Relaxed structures: P6/mmm MgB2(0001) on I4/mcm W5Si3(101)

12 cells of MgB2(0001) on 2 of W5Si3(101), with [1-210] along [010]; the film is strained by +4.3% and +1.5% in the plane and −0.5% along its normal. The learned potential PET-MAD placed the film on the substrate, for up to three pairs of terminations. DFT then relaxed up to 6 Å on each side of the interface, with the rest of the substrate held and the rest of the film rigid, and the same atoms of each slab alone.

The interface (96 B, 48 Mg, 36 Si and 60 W atoms), relaxed in r2SCAN+rVV10:
240
Lattice="-6.3779 7.169 0 -8.0583 -7.169 0 0 0 38.4" pbc="T T F"
W -8.419 -3.939 6.56
W -7.579 3.23 6.56
Si -10.803 -3.058 6.732
Si -3.584 -3.058 6.732
Si -11.409 0.553 6.755
Si -4.191 0.553 6.755
W -7.561 -6.396 6.9
W -6.721 0.773 6.9
Si -6.967 -1.905 7.08
W -9.327 -0.98 7.058
W -2.109 -0.98 7.058
Si -6.127 5.264 7.08
W -5.828 -4.195 7.331
W -4.988 2.974 7.331
W -9.378 1.725 7.751
W -2.16 1.725 7.751
W -12.032 -1.409 8.332
W -4.814 -1.409 8.332
Si -7.929 -4.873 8.932
Si -7.089 2.296 8.932
W -9.177 -2.708 9.018
W -8.337 4.461 9.018
W -7.461 -0.238 9.084
W -6.621 6.931 9.084
Si -4.261 -3.777 9.191
Si -3.42 3.392 9.191
W -12.031 1.169 9.327
W -4.813 1.169 9.327
Si -10.048 -0.352 9.532
Si -2.829 -0.352 9.532
W -6.604 -2.997 9.943
W -5.763 4.172 9.943
W -9.168 1.801 10.571
W -1.95 1.801 10.571
Si -12.948 -0.838 10.943
Si -5.73 -0.838 10.943
W -10.963 -2.355 11.223
W -3.745 -2.355 11.223
W -8.291 -0.969 11.325
W -7.451 6.2 11.325
Si -5.113 -4.542 11.359
Si -4.273 2.627 11.359
W -7.445 -5.653 11.454
W -6.605 1.516 11.454
Si -8.727 -3.497 11.698
Si -7.886 3.673 11.698
W -10.972 0.211 12.102
W -3.754 0.211 12.102
W -6.481 -2.895 12.764
W -5.641 4.274 12.764
Si -8.727 0.812 13.168
Si -1.508 0.812 13.168
W -9.974 3.004 13.418
W -2.782 2.99 13.407
Si -12.327 1.867 13.517
Si -5.11 1.857 13.547
W -9.16 -1.738 13.551
W -1.932 -1.707 13.591
W -13.686 -0.328 13.604
W -6.457 -0.311 13.611
Si -11.719 -1.848 13.943
Si -4.472 -1.819 13.916
W -8.306 -4.481 14.252
W -7.421 2.69 14.276
W -10.795 0.342 14.923
W -3.581 0.364 14.98
Si -7.421 -2.321 15.374
W -5.386 -3.814 15.515
Si -6.641 4.81 15.454
W -4.58 3.282 15.586
Si -6.815 -6.023 15.662
W -8.211 0.027 15.723
W -10.003 -2.481 15.8
W -1.065 0.139 15.78
Si -5.897 1.129 15.808
W -2.766 -2.379 15.923
Si -9.492 2.262 15.963
Si -2.394 2.23 16.219
W -12.705 -1.208 16.353
W -5.337 -1.239 16.402
W -8.032 -4.288 17.045
W -7.262 2.672 17.224
Si -10.588 -0.785 17.57
W -11.626 1.489 17.555
Si -6.001 -3.12 18.032
Si -3.291 -0.746 17.983
Si -5.392 4.053 18.004
W -7.28 5.629 18.008
W -8.244 -1.632 18.064
Si -6.671 0.238 18.078
Si -13.769 0.452 18.116
W -11.018 -3.205 18.181
W -9.117 1.079 18.246
W -4.509 1.443 18.268
W -9.782 3.74 18.252
W -1.578 1.546 18.547
B -12.361 0.697 19.748
B -10.966 1.937 19.807
B -8.021 2.585 19.766
B -5.046 -3.354 19.907
B -6.866 -2.798 19.906
B -10.212 -1.73 19.877
B -11.944 -1.126 19.913
B -6.231 2.014 19.87
B -4.851 3.144 19.941
B -8.405 4.427 19.91
B -8.149 -4.128 19.951
B -9.822 -3.555 20.039
B -3.774 -2.085 19.986
B -7.161 -1.009 19.989
B -8.875 -0.485 20.013
B -4.184 -0.342 20.018
B -5.831 0.256 20.013
B -5.277 4.95 19.977
B -7.786 -5.877 20.077
B -1.038 0.019 20.085
B -2.885 0.751 20.149
B -3.174 2.499 20.054
B -7.037 5.491 20.191
B -9.275 1.345 20.273
Mg -6.391 -4.667 21.652
Mg -8.534 -2.265 21.735
Mg -5.484 -1.656 21.711
Mg -10.676 0.097 21.716
Mg -9.736 3.145 21.743
Mg -6.645 3.702 21.723
Mg -9.494 -5.257 21.82
Mg -11.594 -2.874 21.755
Mg -2.421 -1.072 21.804
Mg -13.736 -0.469 21.761
Mg -7.569 0.725 21.769
Mg -4.538 1.343 21.821
B -7.748 -5.853 23.45
B -5.091 -3.47 23.436
B -6.812 -2.876 23.437
B -12.008 -1.072 23.435
B -12.412 0.728 23.435
B -8.153 -4.047 23.463
B -9.879 -3.461 23.477
B -3.74 -2.267 23.469
B -10.28 -1.663 23.458
B -7.213 -1.068 23.465
B -8.938 -0.479 23.476
B -4.144 -0.482 23.483
B -5.863 0.111 23.478
B -1.054 0.12 23.498
B -2.777 0.722 23.491
B -9.346 1.322 23.471
B -11.061 1.916 23.455
B -6.269 1.927 23.464
B -7.985 2.523 23.462
B -3.178 2.522 23.496
B -4.905 3.123 23.469
B -8.387 4.296 23.473
B -5.309 4.902 23.468
B -7.026 5.501 23.485
Mg -9.499 -5.252 25.222
Mg -6.422 -4.655 25.222
Mg -11.625 -2.863 25.222
Mg -8.548 -2.265 25.222
Mg -5.47 -1.668 25.222
Mg -2.393 -1.07 25.222
Mg -13.751 -0.473 25.222
Mg -10.674 0.124 25.222
Mg -7.596 0.722 25.222
Mg -4.519 1.319 25.222
Mg -9.722 3.111 25.222
Mg -6.645 3.709 25.222
B -7.768 -5.851 26.957
B -8.153 -4.056 26.959
B -9.894 -3.461 26.957
B -5.075 -3.458 26.959
B -6.816 -2.864 26.957
B -3.739 -2.267 26.957
B -10.279 -1.666 26.959
B -12.02 -1.072 26.957
B -7.201 -1.069 26.959
B -8.942 -0.474 26.957
B -4.124 -0.471 26.959
B -5.865 0.123 26.957
B -1.046 0.126 26.959
B -12.405 0.724 26.959
B -2.787 0.721 26.957
B -9.327 1.321 26.959
B -11.068 1.915 26.957
B -6.25 1.918 26.959
B -7.991 2.513 26.957
B -3.172 2.516 26.959
B -4.913 3.11 26.957
B -8.376 4.308 26.959
B -5.298 4.905 26.959
B -7.039 5.5 26.957
Mg -9.501 -5.25 28.639
Mg -6.423 -4.652 28.639
Mg -11.627 -2.86 28.639
Mg -8.549 -2.263 28.639
Mg -5.472 -1.665 28.639
Mg -2.394 -1.068 28.639
Mg -13.753 -0.47 28.639
Mg -10.675 0.127 28.639
Mg -7.597 0.724 28.639
Mg -4.52 1.322 28.639
Mg -9.723 3.114 28.639
Mg -6.646 3.712 28.639
B -7.769 -5.851 30.375
B -8.154 -4.055 30.38
B -9.895 -3.461 30.375
B -5.076 -3.457 30.38
B -6.817 -2.863 30.375
B -3.739 -2.266 30.375
B -10.28 -1.665 30.38
B -12.021 -1.071 30.375
B -7.202 -1.068 30.38
B -8.943 -0.474 30.375
B -4.125 -0.47 30.38
B -5.865 0.124 30.375
B -1.047 0.127 30.38
B -12.406 0.725 30.38
B -2.788 0.721 30.375
B -9.328 1.322 30.38
B -11.069 1.916 30.375
B -6.251 1.92 30.38
B -7.991 2.513 30.375
B -3.173 2.517 30.38
B -4.914 3.111 30.375
B -8.377 4.309 30.38
B -5.299 4.907 30.38
B -7.04 5.5 30.375
Mg -9.5 -5.251 31.968
Mg -6.423 -4.654 31.968
Mg -11.626 -2.861 31.968
Mg -8.549 -2.264 31.968
Mg -5.471 -1.667 31.968
Mg -2.394 -1.069 31.968
Mg -13.752 -0.472 31.968
Mg -10.675 0.126 31.968
Mg -7.597 0.723 31.968
Mg -4.52 1.321 31.968
Mg -9.723 3.113 31.968
Mg -6.646 3.71 31.968

The strained slab of P6/mmm MgB2(0001) alone (96 B and 48 Mg atoms), relaxed in r2SCAN+rVV10:
144
Lattice="-6.3779 7.169 0 -8.0583 -7.169 0 0 0 25.6" pbc="T T F"
B -7.293 -4.308 6.698
B -10.792 -3.212 6.697
B -11.891 -1.978 6.696
B -3.348 -1.904 6.709
B -12.573 1.626 6.696
B -6.678 1.554 6.71
B -7.87 -5.928 6.822
B -5.666 -3.967 6.777
B -6.862 -2.691 6.806
B -10.215 -1.594 6.822
B -4.144 -0.455 6.823
B -5.883 0.104 6.823
B -10.916 1.866 6.806
B -3.165 2.339 6.806
B -8.026 2.513 6.823
B -4.36 3.615 6.777
B -8.379 4.304 6.823
B -5.489 4.952 6.805
B -7.259 -1.067 6.889
B -8.982 -0.494 6.924
B -1.046 0.143 6.923
B -2.768 0.716 6.889
B -9.35 1.283 6.889
B -7.055 5.534 6.889
Mg -9.514 -5.25 8.593
Mg -8.571 -2.271 8.593
Mg -5.464 -1.667 8.556
Mg -13.765 -0.471 8.593
Mg -10.697 0.119 8.594
Mg -4.562 1.316 8.556
Mg -9.736 3.135 8.556
Mg -6.668 3.683 8.555
Mg -2.366 -1.031 8.693
Mg -7.661 0.68 8.693
Mg -6.443 -4.66 8.929
Mg -11.64 -2.861 8.929
B -7.789 -5.855 10.395
B -8.208 -4.068 10.366
B -9.876 -3.453 10.366
B -5.085 -3.452 10.369
B -6.817 -2.824 10.374
B -3.738 -2.251 10.358
B -10.295 -1.666 10.395
B -7.236 -1.088 10.377
B -12.024 -1.039 10.365
B -8.944 -0.461 10.392
B -4.167 -0.486 10.357
B -5.859 0.134 10.357
B -1.081 0.11 10.392
B -12.438 0.687 10.365
B -2.789 0.736 10.377
B -9.365 1.305 10.378
B -11.043 1.927 10.375
B -6.287 1.9 10.358
B -7.994 2.533 10.357
B -3.209 2.472 10.374
B -4.94 3.101 10.368
B -8.41 4.284 10.357
B -5.361 4.891 10.375
B -7.039 5.513 10.378
Mg -9.518 -5.254 12.136
Mg -6.44 -4.657 12.136
Mg -11.644 -2.864 12.136
Mg -8.566 -2.267 12.136
Mg -5.489 -1.669 12.136
Mg -2.411 -1.072 12.136
Mg -13.77 -0.475 12.136
Mg -10.692 0.123 12.136
Mg -7.614 0.72 12.136
Mg -4.537 1.318 12.136
Mg -9.74 3.11 12.136
Mg -6.663 3.707 12.136
B -7.786 -5.853 13.872
B -8.171 -4.057 13.873
B -9.912 -3.463 13.872
B -5.094 -3.46 13.873
B -6.834 -2.865 13.872
B -3.757 -2.268 13.872
B -10.297 -1.668 13.873
B -12.038 -1.073 13.872
B -7.22 -1.07 13.873
B -8.96 -0.476 13.872
B -4.142 -0.473 13.873
B -5.883 0.122 13.872
B -1.064 0.125 13.873
B -12.423 0.722 13.873
B -2.805 0.719 13.872
B -9.345 1.319 13.873
B -11.086 1.914 13.872
B -6.268 1.917 13.873
B -8.009 2.511 13.872
B -3.19 2.514 13.873
B -4.931 3.109 13.872
B -8.394 4.306 13.873
B -5.316 4.904 13.873
B -7.057 5.498 13.872
Mg -9.519 -5.251 15.553
Mg -6.441 -4.654 15.553
Mg -11.645 -2.862 15.553
Mg -8.567 -2.264 15.553
Mg -5.49 -1.667 15.553
Mg -2.412 -1.069 15.553
Mg -13.771 -0.472 15.553
Mg -10.693 0.126 15.553
Mg -7.616 0.723 15.553
Mg -4.538 1.32 15.553
Mg -9.742 3.113 15.553
Mg -6.664 3.71 15.553
B -7.787 -5.852 17.289
B -8.172 -4.056 17.294
B -9.913 -3.462 17.289
B -5.095 -3.459 17.294
B -6.835 -2.865 17.289
B -3.758 -2.267 17.289
B -10.298 -1.667 17.294
B -12.039 -1.073 17.289
B -7.22 -1.069 17.294
B -8.961 -0.475 17.289
B -4.143 -0.472 17.294
B -5.884 0.122 17.289
B -1.065 0.126 17.294
B -12.424 0.723 17.294
B -2.806 0.72 17.289
B -9.347 1.321 17.294
B -11.087 1.914 17.289
B -6.269 1.918 17.294
B -8.01 2.512 17.289
B -3.191 2.515 17.294
B -4.932 3.109 17.289
B -8.395 4.308 17.294
B -5.317 4.905 17.294
B -7.058 5.499 17.289
Mg -9.519 -5.253 18.882
Mg -6.441 -4.655 18.882
Mg -11.645 -2.863 18.882
Mg -8.567 -2.265 18.882
Mg -5.49 -1.668 18.882
Mg -2.412 -1.071 18.882
Mg -13.771 -0.473 18.882
Mg -10.693 0.124 18.882
Mg -7.615 0.722 18.882
Mg -4.538 1.319 18.882
Mg -9.741 3.111 18.882
Mg -6.664 3.709 18.882

The interface (96 B, 48 Mg, 36 Si and 60 W atoms), relaxed in r2SCAN+rVV10:
240
Lattice="-6.3779 7.169 0 -8.0583 -7.169 0 0 0 40.32" pbc="T T F"
Si -11.358 0.499 7.408
Si -4.14 0.499 7.408
Si -10.638 -3.115 7.598
Si -9.798 4.054 7.598
W -7.47 -6.614 7.718
W -6.63 0.555 7.718
W -9.298 -0.918 7.821
W -2.08 -0.918 7.821
Si -7.069 -2.124 7.989
Si -6.229 5.045 7.989
W -5.75 -4.333 8.051
W -4.91 2.836 8.051
W -9.392 1.658 8.553
W -2.174 1.658 8.553
W -12.055 -1.418 9.036
W -4.837 -1.419 9.036
Si -7.926 -4.871 9.487
Si -7.086 2.299 9.487
W -9.175 -2.702 9.805
W -8.334 4.467 9.805
Si -4.254 -3.769 9.909
W -7.416 -0.255 9.874
Si -3.414 3.4 9.909
W -6.576 6.914 9.874
W -12.006 1.165 10.057
W -4.788 1.165 10.057
Si -10.058 -0.366 10.255
Si -2.84 -0.366 10.255
W -6.613 -3.022 10.641
W -5.773 4.147 10.641
W -9.174 1.792 11.295
W -1.956 1.792 11.295
Si -12.953 -0.863 11.715
Si -5.735 -0.864 11.715
W -10.969 -2.364 11.958
W -3.751 -2.364 11.958
Si -5.115 -4.547 12.086
W -8.303 -0.962 12.076
W -1.085 -0.962 12.076
Si -4.275 2.623 12.086
W -7.445 -5.655 12.162
W -6.605 1.514 12.162
Si -8.727 -3.497 12.432
Si -7.886 3.673 12.432
W -10.972 0.211 12.836
W -3.754 0.211 12.836
W -6.481 -2.895 13.498
W -5.641 4.274 13.498
Si -8.727 0.812 13.902
Si -1.508 0.812 13.902
W -10.008 2.969 14.146
W -2.79 2.969 14.146
Si -5.958 -5.3 14.262
W -9.147 -1.716 14.262
W -1.929 -1.716 14.262
Si -5.118 1.869 14.262
W -13.7 -0.303 14.351
W -6.468 -0.289 14.357
Si -11.682 -1.834 14.616
Si -4.468 -1.83 14.62
W -8.28 -4.48 14.978
W -7.449 2.691 14.994
W -3.588 0.349 15.695
W -10.82 0.351 15.659
Si -7.402 -2.33 16.064
Si -6.613 4.833 16.128
W -5.395 -3.833 16.299
W -4.583 3.327 16.302
Si -6.801 -6.021 16.498
W -9.933 -2.489 16.542
W -8.23 -0.009 16.524
W -1.035 0.088 16.521
Si -5.957 1.158 16.451
W -9.13 4.653 16.544
Si -9.585 2.204 16.84
Si -2.401 2.24 16.881
W -12.608 -1.251 17.007
W -5.379 -1.253 17.128
W -8.176 -4.312 17.751
W -7.319 2.784 17.913
Si -10.376 -0.661 18.181
Si -3.102 -0.668 18.215
W -11.632 1.54 18.523
Si -6.847 0.356 18.619
W -4.578 1.42 18.583
W -7.15 5.634 18.677
Si -6.122 -3.248 18.752
Si -5.313 3.872 18.858
W -10.842 -3.171 18.993
Si -7.679 -6.333 19.196
W -9.081 1.26 19.193
W -9.612 4.046 19.191
W -8.237 -1.699 19.346
W -2.042 1.312 19.265
W -12.544 -1.064 19.63
W -5.217 -1.134 19.77
B -5.909 2.531 20.559
B -7.774 2.958 20.601
B -10.721 2.332 20.7
B -8.101 4.82 20.728
B -5.491 0.841 20.808
B -3.749 0.19 20.899
B -12.187 1.141 20.897
B -2.773 2.967 20.949
B -4.505 3.802 20.873
B -7.873 -3.534 21.032
B -4.739 -2.998 21.035
B -9.544 -2.913 21.006
B -3.439 -1.753 21.039
B -6.635 6 21.006
B -6.557 -2.384 21.075
B -10.034 -1.229 21.066
B -6.958 -0.599 21.064
B -8.646 -0.047 21.059
B -7.49 -5.327 21.155
B -0.734 0.636 21.17
B -9.015 1.767 21.206
B -2.43 1.234 21.32
B -11.665 -0.545 21.471
B -4.962 5.394 21.553
Mg -6.096 -4.175 22.78
Mg -2.06 -0.608 22.82
Mg -7.289 1.201 22.786
Mg -4.193 1.848 22.802
Mg -9.42 3.603 22.777
Mg -6.386 4.178 22.806
Mg -9.171 -4.734 22.865
Mg -11.254 -2.391 22.915
Mg -8.235 -1.777 22.871
Mg -5.138 -1.22 22.862
Mg -13.461 0.063 22.903
Mg -10.313 0.636 22.899
B -7.434 -5.351 24.541
B -4.771 -2.98 24.528
B -3.41 -1.774 24.537
B -6.881 -0.577 24.535
B -3.812 0.009 24.533
B -5.534 0.606 24.491
B -9.005 1.81 24.55
B -10.742 2.411 24.538
B -5.943 2.408 24.468
B -7.664 3.001 24.504
B -4.584 3.596 24.546
B -8.073 4.791 24.518
B -7.834 -3.562 24.555
B -9.556 -2.967 24.576
B -6.483 -2.382 24.556
B -9.957 -1.173 24.593
B -11.682 -0.572 24.595
B -8.605 0.022 24.566
B -0.747 0.607 24.577
B -12.087 1.224 24.568
B -2.456 1.203 24.556
B -2.868 3.003 24.557
B -4.997 5.391 24.574
B -6.718 5.995 24.569
Mg -9.177 -4.761 26.302
Mg -6.1 -4.163 26.302
Mg -11.303 -2.371 26.302
Mg -8.226 -1.774 26.302
Mg -5.148 -1.176 26.302
Mg -2.071 -0.579 26.302
Mg -13.429 0.019 26.302
Mg -10.352 0.616 26.302
Mg -7.274 1.213 26.302
Mg -4.197 1.811 26.302
Mg -9.4 3.603 26.302
Mg -6.323 4.2 26.302
B -7.446 -5.359 28.038
B -7.831 -3.564 28.039
B -9.572 -2.97 28.038
B -4.753 -2.967 28.039
B -6.494 -2.372 28.038
B -3.417 -1.775 28.038
B -9.957 -1.175 28.039
B -11.698 -0.58 28.038
B -6.879 -0.577 28.039
B -8.62 0.017 28.038
B -3.802 0.02 28.039
B -5.543 0.615 28.038
B -0.724 0.618 28.039
B -12.083 1.215 28.039
B -2.465 1.212 28.038
B -9.005 1.812 28.039
B -10.746 2.407 28.038
B -5.928 2.41 28.039
B -7.669 3.004 28.038
B -2.85 3.007 28.039
B -4.591 3.602 28.038
B -8.054 4.8 28.039
B -4.976 5.397 28.039
B -6.717 5.992 28.038
Mg -9.179 -4.758 29.72
Mg -6.101 -4.161 29.72
Mg -11.305 -2.369 29.72
Mg -8.227 -1.771 29.72
Mg -5.15 -1.174 29.72
Mg -2.072 -0.576 29.72
Mg -13.431 0.021 29.72
Mg -10.353 0.619 29.72
Mg -7.276 1.216 29.72
Mg -4.198 1.813 29.72
Mg -9.402 3.606 29.72
Mg -6.324 4.203 29.72
B -7.446 -5.359 31.456
B -7.832 -3.563 31.461
B -9.572 -2.969 31.456
B -4.754 -2.966 31.461
B -6.495 -2.372 31.456
B -3.417 -1.774 31.456
B -9.958 -1.173 31.461
B -11.698 -0.579 31.456
B -6.88 -0.576 31.461
B -8.621 0.018 31.456
B -3.803 0.021 31.461
B -5.543 0.615 31.456
B -0.725 0.619 31.461
B -12.084 1.216 31.461
B -2.466 1.213 31.456
B -9.006 1.814 31.461
B -10.747 2.408 31.456
B -5.929 2.411 31.461
B -7.669 3.005 31.456
B -2.851 3.009 31.461
B -4.592 3.602 31.456
B -8.055 4.801 31.461
B -4.977 5.398 31.461
B -6.718 5.992 31.456
Mg -9.178 -4.76 33.049
Mg -6.101 -4.162 33.049
Mg -11.304 -2.37 33.049
Mg -8.227 -1.772 33.049
Mg -5.149 -1.175 33.049
Mg -2.072 -0.578 33.049
Mg -13.43 0.02 33.049
Mg -10.353 0.617 33.049
Mg -7.275 1.215 33.049
Mg -4.198 1.812 33.049
Mg -9.401 3.604 33.049
Mg -6.324 4.202 33.049

The interface (96 B, 48 Mg, 36 Si and 60 W atoms), relaxed in r2SCAN+rVV10:
240
Lattice="-6.3779 7.169 0 -8.0583 -7.169 0 0 0 40.32" pbc="T T F"
W -12.196 -1.437 7.353
W -4.978 -1.437 7.353
Si -11.297 0.839 7.828
Si -4.079 0.839 7.828
W -8.341 -4.058 7.872
W -7.501 3.111 7.872
Si -10.695 -3.228 8.125
Si -9.855 3.942 8.125
W -7.406 -6.56 8.267
W -6.566 0.61 8.267
W -9.525 -0.954 8.383
W -2.307 -0.954 8.383
Si -7.187 -1.914 8.547
Si -6.347 5.255 8.547
W -5.855 -4.089 8.654
W -5.015 3.08 8.654
W -9.319 1.664 9.171
W -2.1 1.664 9.171
W -12.075 -1.409 9.818
W -4.857 -1.409 9.818
Si -7.906 -4.857 10.255
Si -7.065 2.312 10.255
W -9.2 -2.684 10.393
W -8.36 4.485 10.393
W -7.449 -0.222 10.495
W -6.609 6.947 10.495
Si -10.651 3.366 10.562
Si -3.433 3.366 10.562
W -12.04 1.173 10.705
W -4.822 1.173 10.705
Si -10.044 -0.34 10.919
Si -2.826 -0.34 10.919
W -6.613 -3.002 11.338
W -5.773 4.167 11.338
W -9.17 1.805 11.982
W -1.952 1.805 11.982
Si -12.975 -0.846 12.392
Si -5.757 -0.846 12.392
W -10.972 -2.369 12.615
W -3.754 -2.369 12.615
Si -5.118 -4.553 12.731
W -8.307 -0.968 12.731
W -1.088 -0.968 12.731
Si -4.277 2.616 12.731
W -7.445 -5.653 12.847
W -6.605 1.516 12.847
Si -8.727 -3.497 13.092
Si -7.886 3.673 13.092
W -10.972 0.211 13.495
W -3.754 0.211 13.495
W -6.481 -2.895 14.158
W -5.641 4.274 14.158
Si -8.725 0.823 14.526
Si -1.508 0.814 14.575
W -9.985 2.989 14.784
W -2.775 2.978 14.824
Si -12.319 1.87 14.914
Si -5.112 1.869 14.897
W -9.164 -1.721 14.977
W -1.951 -1.721 14.956
W -13.686 -0.303 15.02
W -6.468 -0.33 15.021
Si -11.693 -1.821 15.307
Si -4.511 -1.842 15.345
W -8.264 -4.471 15.649
W -7.45 2.709 15.633
W -3.62 0.323 16.363
W -10.784 0.412 16.39
Si -7.382 -2.324 16.756
Si -6.616 4.823 16.804
W -4.544 3.326 16.925
W -5.354 -3.881 16.953
Si -5.988 1.158 17.03
W -8.297 0.128 17.07
Si -13.111 1.145 17.139
W -2.849 -2.505 17.2
W -0.976 0.029 17.16
W -9.982 -2.462 17.274
Si -2.352 2.154 17.521
W -12.584 -1.234 17.721
Si -9.612 2.179 17.838
W -5.475 -1.093 18.005
W -7.212 2.846 18.457
W -8.177 -4.619 18.57
Si -3.023 -0.447 18.846
W -4.653 1.456 19.14
Si -6.329 -3.263 19.186
W -8.156 -1.628 19.229
Si -10.53 -0.791 19.226
Si -7.087 0.525 19.237
Si -13.979 0.249 19.358
W -11.681 1.504 19.392
Si -5.103 4.069 19.367
W -3.901 -2.906 19.509
W -7.389 5.311 19.485
W -10.519 -3.537 19.688
B -4.587 -0.701 20.595
B -6.006 -1.921 20.749
B -6.682 1.693 20.859
B -6.949 -4.932 20.96
B -8.735 -4.37 21.013
B -2.814 -1.429 21.026
B -8.14 0.281 21.02
B -5.496 -3.852 21.057
B -1.569 -0.143 21.115
B -9.834 0.982 21.129
B -1.965 1.626 21.099
B -10.214 2.667 21.095
B -7.14 3.448 21.055
B -8.776 4.028 21.137
B -9.082 -2.553 21.203
B -10.833 -1.894 21.189
B -11.202 -0.112 21.177
B -12.894 0.477 21.17
B -4.983 1.025 21.205
B -3.658 2.235 21.158
B -4.114 4.072 21.221
B -5.856 4.681 21.223
B -6.244 6.444 21.2
B -7.703 -1.414 21.328
Mg -8.284 -6.116 22.861
Mg -10.402 -3.755 22.924
Mg -7.315 -3.18 22.882
Mg -4.211 -2.608 22.886
Mg -12.543 -1.34 22.917
Mg -9.448 -0.77 22.917
Mg -6.373 -0.158 22.861
Mg -3.311 0.427 22.868
Mg -11.568 1.616 22.925
Mg -8.489 2.209 22.853
Mg -5.419 2.815 22.886
Mg -7.561 5.216 22.929
B -6.95 -4.935 24.593
B -8.656 -4.358 24.596
B -5.581 -3.763 24.584
B -9.063 -2.551 24.628
B -10.784 -1.967 24.617
B -5.986 -1.959 24.562
B -7.703 -1.381 24.603
B -2.925 -1.352 24.586
B -4.623 -0.795 24.552
B -11.191 -0.17 24.619
B -1.559 -0.173 24.595
B -12.921 0.41 24.613
B -8.12 0.44 24.59
B -9.822 1.007 24.599
B -5.042 1.039 24.585
B -6.758 1.615 24.574
B -1.97 1.628 24.593
B -3.682 2.204 24.618
B -10.234 2.83 24.599
B -7.167 3.413 24.59
B -8.886 3.984 24.595
B -4.095 4.019 24.608
B -5.804 4.595 24.609
B -6.212 6.42 24.62
Mg -8.278 -6.147 26.355
Mg -10.404 -3.757 26.355
Mg -7.326 -3.16 26.355
Mg -4.248 -2.562 26.355
Mg -12.53 -1.368 26.355
Mg -9.452 -0.77 26.355
Mg -6.374 -0.173 26.355
Mg -3.297 0.425 26.355
Mg -11.578 1.62 26.355
Mg -8.5 2.217 26.355
Mg -5.423 2.814 26.355
Mg -7.549 5.204 26.355
B -6.931 -4.95 28.092
B -8.672 -4.356 28.091
B -5.594 -3.758 28.091
B -9.057 -2.561 28.092
B -10.798 -1.966 28.091
B -5.979 -1.963 28.092
B -7.72 -1.369 28.091
B -2.902 -1.366 28.092
B -4.643 -0.771 28.091
B -11.183 -0.171 28.092
B -1.565 -0.174 28.091
B -12.924 0.424 28.091
B -8.105 0.426 28.092
B -9.846 1.021 28.091
B -5.028 1.024 28.092
B -6.769 1.618 28.091
B -1.95 1.621 28.092
B -3.691 2.216 28.091
B -10.231 2.816 28.092
B -7.154 3.413 28.092
B -8.895 4.008 28.091
B -4.076 4.011 28.092
B -5.817 4.605 28.091
B -6.202 6.401 28.092
Mg -8.279 -6.144 29.773
Mg -10.405 -3.755 29.773
Mg -7.327 -3.157 29.773
Mg -4.25 -2.56 29.773
Mg -12.531 -1.365 29.773
Mg -9.453 -0.767 29.773
Mg -6.376 -0.17 29.773
Mg -3.298 0.427 29.773
Mg -11.579 1.622 29.773
Mg -8.502 2.22 29.773
Mg -5.424 2.817 29.773
Mg -7.55 5.207 29.773
B -6.932 -4.949 31.513
B -8.673 -4.355 31.509
B -5.595 -3.758 31.509
B -9.058 -2.559 31.513
B -10.799 -1.966 31.509
B -5.981 -1.962 31.513
B -7.721 -1.368 31.509
B -2.903 -1.365 31.513
B -4.644 -0.771 31.509
B -11.184 -0.17 31.513
B -1.566 -0.173 31.509
B -12.925 0.424 31.509
B -8.107 0.428 31.513
B -9.847 1.022 31.509
B -5.029 1.025 31.513
B -6.77 1.619 31.509
B -1.951 1.622 31.513
B -3.692 2.216 31.509
B -10.232 2.817 31.513
B -7.155 3.415 31.513
B -8.896 4.009 31.509
B -4.077 4.012 31.513
B -5.818 4.606 31.509
B -6.203 6.402 31.513
Mg -8.279 -6.146 33.102
Mg -10.405 -3.756 33.102
Mg -7.327 -3.159 33.102
Mg -4.25 -2.561 33.102
Mg -12.531 -1.366 33.102
Mg -9.453 -0.769 33.102
Mg -6.375 -0.171 33.102
Mg -3.298 0.426 33.102
Mg -11.579 1.621 33.102
Mg -8.501 2.218 33.102
Mg -5.424 2.816 33.102
Mg -7.55 5.205 33.102
